Computed properties of K3Br2I (P-6m2)

K3Br2I was modelled from Tl3Br2I (P-6m2; itself a randomly generated crystal) by replacing Tl by K.

PBEsol: plane-wave DFT (VASP), gave the structure
HSE06@PBE: hybrid DFT (GPAW), at the PBEsol geometry
SevenNet-0: machine-learned potential, relaxed for itself
MS2: meta-GGA DFT (GPAW), at the PBEsol geometry

Computing times, on virtual CPUs of a shared server
Method | k-points | One run
PBEsol (VASP) | 6×6×2 | not given
MS2 (GPAW) | 6×6×2 | 2.4 min on 2 CPUs
HSE06@PBE (GPAW) | 4×4×1 | 36 s on 2 CPUs
SevenNet-0 | n/a | under 1 s on 1 CPU
One run is the wall time to compute the 6-atom cell from scratch, at fixed geometry with those k-points, plus any analysis of its bands, orbitals and charges, which differs between methods.

Spin-orbit coupling is left out of the properties listed below, though the crystal holds I. The formation energy's elemental references include the Br2 molecule and the I2 molecule.

The crystal is hexagonal (P-6m2). Its primitive cell in extended XYZ format, in Å:
6
Lattice="0 2.2995 -3.9828 0 2.2995 3.9828 12.4125 0 0" pbc="T T T"
Br 4.181 2.299 1.328
Br 8.232 2.299 1.328
I 0 0 0
K 2.214 2.299 -1.328
K 6.206 2.299 -1.328
K 10.199 2.299 -1.328

At 0 K, PBEsol finds no imaginary vibration at the zone centre.

Band gap (eV): PBEsol gives 3.46, HSE06@PBE gives 4.47, MS2 gives 4.23
Formation energy (eV/atom): PBEsol gives −1.738, SevenNet-0 gives −1.761
Volume per atom (Å³): PBEsol gives 37.89, SevenNet-0 gives 41.90
Mean static permittivity: PBEsol gives 5.6
Bulk modulus (GPa): PBEsol gives 14, SevenNet-0 gives 9
Harmonic-mean electron mass (m_e): PBEsol gives 0.367
Harmonic-mean hole mass (m_e): PBEsol gives 1.23
Mean electronic permittivity: PBEsol gives 2.74
Shear modulus (GPa): PBEsol gives 7, SevenNet-0 gives 5
Debye temperature from elasticity (K): PBEsol gives 148, SevenNet-0 gives 132

In PBEsol the gap is direct; the valence edge is mainly I p; the conduction edge is mainly K s and Br s.